Relaxed surfaces of SmPt3B (P4mm)

Miller indices refer to the conventional cell with roughly a = 4.0 Å, c = 5.1 Å. A slab's termination, or an adsorbate's site, needn't be the most stable one. Unless it was free, the lattice is the bulk crystal's, which may come from another functional.

A (001) slab (3 B, 9 Pt and 3 Sm atoms), relaxed in r2SCAN with the first 5 atoms held:
15
Lattice="3.9931 0 0 0 3.9931 0 0 0 28.6182" pbc="T T F"
Pt 1.997 0 12.792
Pt 0 1.997 12.792
B 1.997 1.997 13.75
Sm 0 0 15.23
Pt 1.997 1.997 15.826
Pt 1.997 0 7.742
Pt 0 1.997 7.742
B 1.997 1.997 8.683
Sm 0 0 9.992
Pt 1.997 1.997 10.774
Pt 1.997 0 17.89
Pt 0 1.997 17.89
B 1.997 1.997 18.844
Sm 0 0 20.19
Pt 1.997 1.997 20.908

A (111) slab (6 B, 18 Pt and 6 Sm atoms), relaxed in r2SCAN with the first 10 atoms held:
30
Lattice="5.6471 0 0 2.8236 5.7962 0 0 0 28.8007" pbc="T T F"
B 2.824 4.796 12.662
Sm 2.824 0.292 13.383
Pt 4.235 3.272 13.428
Pt 7.059 3.272 13.428
Pt 5.647 0.813 13.673
B 5.647 3.421 15.128
Sm 2.824 4.713 15.848
Pt 1.412 1.896 15.894
Pt 4.235 1.896 15.894
Pt 5.647 5.234 16.139
B 5.647 1.788 8.075
Sm 2.824 3.257 8.461
Pt 1.396 0.35 8.568
Pt 4.251 0.35 8.568
Pt 5.647 3.714 8.593
B 2.824 0.389 10.22
Sm 5.647 1.748 10.913
Pt 4.247 4.633 10.978
Pt 7.047 4.633 10.978
Pt 2.824 2.222 11.164
B 2.824 2.059 17.594
Pt 1.4 0.562 18.342
Pt 4.247 0.562 18.342
Sm 5.647 3.317 18.386
Pt 2.824 3.84 18.611
B 5.647 0.609 20.186
Pt 4.29 4.887 20.683
Pt 7.004 4.887 20.683
Sm 2.824 1.845 20.771
Pt 5.647 2.455 21.146

A (112) slab (6 B, 18 Pt and 6 Sm atoms), relaxed in r2SCAN with the first 12 atoms held:
30
Lattice="5.6471 0 0 0 7.5838 0 0 0 26.4291" pbc="T T F"
Pt 2.824 7.154 11.16
B 0 3.666 11.499
Pt 1.412 1.975 11.728
Pt 4.235 1.975 11.728
Sm 2.824 4.653 12.601
Pt 0 5.051 13.045
B 2.824 1.563 13.384
Pt 1.412 7.456 13.613
Pt 4.235 7.456 13.613
Sm 0 2.551 14.486
Pt 2.824 2.949 14.93
B 0 7.045 15.269
B 0 0.121 8.081
Pt 1.399 6.208 8.078
Pt 4.248 6.208 8.078
Sm 2.824 1.266 8.857
Pt 0 1.8 9.138
B 2.824 5.768 9.634
Pt 1.425 4.072 9.89
Pt 4.222 4.072 9.89
Sm 0 6.817 10.719
Pt 1.424 5.393 15.464
Pt 4.224 5.393 15.464
Sm 2.824 0.408 16.519
Pt 0 0.768 16.925
B 2.824 4.735 17.076
Pt 1.345 3.164 17.212
Pt 4.303 3.164 17.212
Sm 0 5.664 18.074
Pt 2.824 5.967 18.666

A (110) slab (12 B, 36 Pt and 12 Sm atoms), relaxed in r2SCAN:
60
Lattice="5.6471 0 0 0 10.124 0 0 0 32.4014" pbc="T T F"
Pt 2.824 9.44 7.682
Sm 0 10.07 7.842
B 2.824 1.265 8.061
Pt 1.42 2.304 9.181
Pt 4.228 2.304 9.181
Pt 1.462 7.63 9.263
Pt 4.185 7.63 9.263
Pt 0 4.488 10.346
Sm 2.824 5.056 10.343
B 0 6.553 10.45
Pt 0 9.535 10.611
Sm 2.824 10.074 10.592
B 0 1.47 10.653
Pt 1.407 2.503 11.987
Pt 4.24 2.503 11.987
Pt 1.404 7.46 12.023
Pt 4.243 7.46 12.023
Pt 2.824 4.528 13.285
Sm 0 5.046 13.259
Sm 0 0.026 13.415
B 2.824 1.49 13.354
B 2.824 6.586 13.423
Pt 2.824 9.532 13.405
Pt 1.419 2.481 14.772
Pt 4.228 2.481 14.772
Pt 1.404 7.53 14.827
Pt 4.243 7.53 14.827
Sm 2.824 0.024 16.224
B 0 1.52 16.157
Pt 0 4.515 16.151
Sm 2.824 5.086 16.178
B 0 6.582 16.244
Pt 0 9.577 16.25
Pt 1.404 2.468 17.574
Pt 4.243 2.468 17.574
Pt 1.419 7.543 17.63
Pt 4.228 7.543 17.63
B 2.824 1.524 18.978
Pt 2.824 4.47 18.996
Sm 0 5.088 18.986
B 2.824 6.552 19.048
Pt 2.824 9.59 19.116
Sm 0 10.108 19.143
Pt 1.404 2.398 20.379
Pt 4.243 2.398 20.379
Pt 1.407 7.565 20.415
Pt 4.24 7.565 20.415
B 0 6.532 21.749
Pt 0 4.473 21.79
Sm 2.824 5.012 21.809
B 0 1.491 21.952
Pt 0 9.55 22.056
Sm 2.824 10.118 22.058
Pt 1.462 2.568 23.139
Pt 4.185 2.568 23.139
Pt 1.42 7.366 23.22
Pt 4.228 7.366 23.22
B 2.824 6.327 24.341
Sm 0 5.008 24.56
Pt 2.824 4.378 24.719

A (111) slab (4 B, 12 Pt and 4 Sm atoms), relaxed in RPBE with the first 10 atoms held:
20
Lattice="5.7276 0 0 2.8638 5.8557 0 0 0 23.9775" pbc="T T F"
B 2.864 0.34 10.228
Sm 5.728 1.66 10.968
Pt 4.296 4.668 11.013
Pt 7.159 4.668 11.013
Pt 2.864 2.166 11.252
B 2.864 4.795 12.726
Sm 2.864 0.259 13.466
Pt 4.296 3.267 13.511
Pt 7.159 3.267 13.511
Pt 5.728 0.765 13.75
B 5.728 1.796 8.095
Sm 2.864 3.222 8.519
Pt 1.415 0.338 8.56
Pt 4.312 0.338 8.56
Pt 5.728 3.724 8.626
B 5.728 3.285 15.342
Pt 1.485 1.767 15.874
Pt 4.242 1.767 15.874
Sm 2.864 4.583 15.925
Pt 5.728 5.151 16.29

A (111) slab (4 B, 12 Pt and 4 Sm atoms), relaxed in RPBE with the first 10 atoms held:
20
Lattice="5.7276 0 0 2.8638 5.8557 0 0 0 23.9775" pbc="T T F"
B 5.728 1.796 6.845
Pt 1.415 0.338 7.31
Pt 4.312 0.338 7.31
Sm 2.864 3.222 7.269
Pt 5.728 3.724 7.376
B 2.864 0.34 8.978
Sm 5.728 1.66 9.718
Pt 4.296 4.668 9.763
Pt 7.159 4.668 9.763
Pt 2.864 2.166 10.002
B 2.864 4.81 11.471
Sm 2.864 0.231 12.32
Pt 4.305 3.308 12.258
Pt 7.151 3.308 12.258
Pt 5.728 0.746 12.511
B 5.728 3.318 14.107
Pt 1.479 1.793 14.631
Pt 4.249 1.793 14.631
Sm 2.864 4.586 14.696
Pt 5.728 5.166 15.103

A (111) slab (4 B, 12 Pt and 4 Sm atoms), relaxed in RPBE with the first 10 atoms held:
20
Lattice="5.7276 0 0 2.8638 5.8557 0 0 0 23.9775" pbc="T T F"
Pt 5.728 5.151 6.438
Sm 2.864 4.583 6.803
Pt 1.485 1.767 6.854
Pt 4.242 1.767 6.854
B 5.728 3.285 7.385
Pt 5.728 0.765 8.978
Pt 4.296 3.267 9.217
Pt 7.159 3.267 9.217
Sm 2.864 0.259 9.262
B 2.864 4.795 10.002
Pt 2.864 2.196 11.526
Pt 4.305 4.646 11.712
Pt 7.15 4.646 11.712
Sm 5.728 1.73 11.774
B 2.864 0.346 12.487
Pt 5.728 3.743 14.127
Pt 1.414 0.351 14.155
Pt 4.313 0.351 14.155
Sm 2.864 3.249 14.244
B 5.728 1.806 14.633

A (111) slab with H added as an adsorbate (8 B, 1 H, 24 Pt and 8 Sm atoms), relaxed in RPBE with the first 20 atoms held:
41
Lattice="2.8638 5.8557 0 -8.5914 5.8557 0 0 0 23.9775" pbc="T T F"
B 0 1.796 6.845
B -2.864 7.652 6.845
Sm -2.864 3.222 7.269
Pt -7.176 6.194 7.31
Pt -4.279 6.194 7.31
Pt -1.449 6.194 7.31
Pt 1.449 6.194 7.31
Sm -5.728 9.077 7.269
Pt 0 3.724 7.376
Pt -2.864 9.58 7.376
B -5.728 6.196 8.978
B 0 6.196 8.978
Sm 0 1.66 9.718
Sm -2.864 7.515 9.718
Pt -4.296 4.668 9.763
Pt -1.432 4.668 9.763
Pt 1.432 4.668 9.763
Pt -4.296 10.523 9.763
Pt -2.864 2.166 10.002
Pt -5.728 8.022 10.002
B -2.856 4.807 11.466
B -5.722 10.67 11.475
Pt -4.291 3.308 12.253
Pt -1.407 3.292 12.269
Pt 1.429 3.32 12.251
Sm -5.719 6.101 12.318
Sm 0.013 6.101 12.327
Pt -4.274 9.158 12.251
Pt 0.008 0.755 12.511
Pt -2.849 6.59 12.517
B -0.018 3.355 14.105
B -2.862 9.194 14.099
Pt -7.097 7.68 14.626
Pt -4.34 7.664 14.629
Pt -1.399 7.691 14.632
Pt -1.476 1.815 14.662
Sm -2.83 4.595 14.693
Sm -5.686 10.436 14.677
Pt -5.707 5.192 15.082
Pt 0.044 5.193 15.105
H 1.076 6.669 15.988

A (111) slab with H added as an adsorbate (8 B, 1 H, 24 Pt and 8 Sm atoms), relaxed in RPBE with the first 20 atoms held:
41
Lattice="2.8638 5.8557 0 -8.5914 5.8557 0 0 0 23.9775" pbc="T T F"
B 0 1.796 6.845
B -2.864 7.652 6.845
Sm -2.864 3.222 7.269
Pt -7.176 6.194 7.31
Pt -4.279 6.194 7.31
Pt -1.449 6.194 7.31
Pt 1.449 6.194 7.31
Sm -5.728 9.077 7.269
Pt 0 3.724 7.376
Pt -2.864 9.58 7.376
B -5.728 6.196 8.978
B 0 6.196 8.978
Sm 0 1.66 9.718
Sm -2.864 7.515 9.718
Pt -4.296 4.668 9.763
Pt -1.432 4.668 9.763
Pt 1.432 4.668 9.763
Pt -4.296 10.523 9.763
Pt -2.864 2.166 10.002
Pt -5.728 8.022 10.002
B -2.869 4.806 11.476
B -5.717 10.667 11.476
Pt -4.311 3.299 12.256
Pt -1.424 3.3 12.251
Pt 1.428 3.305 12.261
Sm -5.72 6.105 12.317
Sm 0.002 6.091 12.317
Pt -4.285 9.154 12.258
Pt 0.014 0.748 12.518
Pt -2.87 6.594 12.522
B -0.039 3.324 14.071
B -2.817 9.174 14.129
Pt -1.483 1.774 14.634
Pt -1.361 7.611 14.624
Sm -2.859 4.555 14.685
Pt -7.128 7.701 14.672
Pt -4.323 7.685 14.663
Sm -5.715 10.477 14.685
Pt -5.719 5.187 15.061
Pt 0.01 5.151 15.094
H -5.718 7.142 15.761

A (111) slab with S added as an adsorbate (8 B, 24 Pt, 1 S and 8 Sm atoms), relaxed in RPBE with the first 20 atoms held:
41
Lattice="2.8638 5.8557 0 -8.5914 5.8557 0 0 0 23.9775" pbc="T T F"
B 0 1.796 6.845
B -2.864 7.652 6.845
Sm -2.864 3.222 7.269
Pt -7.176 6.194 7.31
Pt -4.279 6.194 7.31
Pt -1.449 6.194 7.31
Pt 1.449 6.194 7.31
Sm -5.728 9.077 7.269
Pt 0 3.724 7.376
Pt -2.864 9.58 7.376
B -5.728 6.196 8.978
B 0 6.196 8.978
Sm 0 1.66 9.718
Sm -2.864 7.515 9.718
Pt -4.296 4.668 9.763
Pt -1.432 4.668 9.763
Pt 1.432 4.668 9.763
Pt -4.296 10.523 9.763
Pt -2.864 2.166 10.002
Pt -5.728 8.022 10.002
B -2.875 4.813 11.467
B -5.718 10.659 11.47
Pt -4.31 3.31 12.246
Pt -1.429 3.311 12.24
Pt 1.41 3.298 12.25
Sm 0.013 6.104 12.312
Pt -4.273 9.15 12.251
Sm -5.715 6.102 12.365
Pt 0.033 0.75 12.523
Pt -2.872 6.605 12.521
B -0.072 3.366 14.046
B -2.793 9.245 14.13
Pt -1.498 1.791 14.618
Pt -1.349 7.636 14.602
Sm -2.872 4.552 14.68
Pt -4.243 7.735 14.691
Pt -7.19 7.775 14.696
Sm -5.694 10.483 14.684
Pt 0.009 5.168 15.104
Pt -5.713 5.209 15.178
S -5.722 7.285 16.486

A (111) slab with S added as an adsorbate (8 B, 24 Pt, 1 S and 8 Sm atoms), relaxed in RPBE with the first 20 atoms held:
41
Lattice="2.8638 5.8557 0 -8.5914 5.8557 0 0 0 23.9775" pbc="T T F"
B 0 1.796 6.845
B -2.864 7.652 6.845
Sm -2.864 3.222 7.269
Pt -7.176 6.194 7.31
Pt -4.279 6.194 7.31
Pt -1.449 6.194 7.31
Pt 1.449 6.194 7.31
Sm -5.728 9.077 7.269
Pt 0 3.724 7.376
Pt -2.864 9.58 7.376
B -5.728 6.196 8.978
B 0 6.196 8.978
Sm 0 1.66 9.718
Sm -2.864 7.515 9.718
Pt -4.296 4.668 9.763
Pt -1.432 4.668 9.763
Pt 1.432 4.668 9.763
Pt -4.296 10.523 9.763
Pt -2.864 2.166 10.002
Pt -5.728 8.022 10.002
B -2.88 4.811 11.472
B -5.73 10.657 11.462
Pt -1.443 3.325 12.249
Pt 1.409 3.287 12.229
Pt -4.288 9.157 12.233
Pt -4.309 3.287 12.275
Sm -5.726 6.089 12.31
Sm 0.004 6.108 12.366
Pt -0.016 0.734 12.503
Pt -2.852 6.592 12.528
B -2.892 9.245 14.027
B 0.104 3.374 14.087
Pt -1.438 1.912 14.604
Pt -7.112 7.61 14.6
Pt -4.38 7.699 14.618
Pt -1.459 7.791 14.715
Sm -5.774 10.422 14.681
Sm -2.915 4.647 14.811
Pt -5.762 5.184 15.118
Pt 0.017 5.179 15.153
S -1.448 6.398 16.595
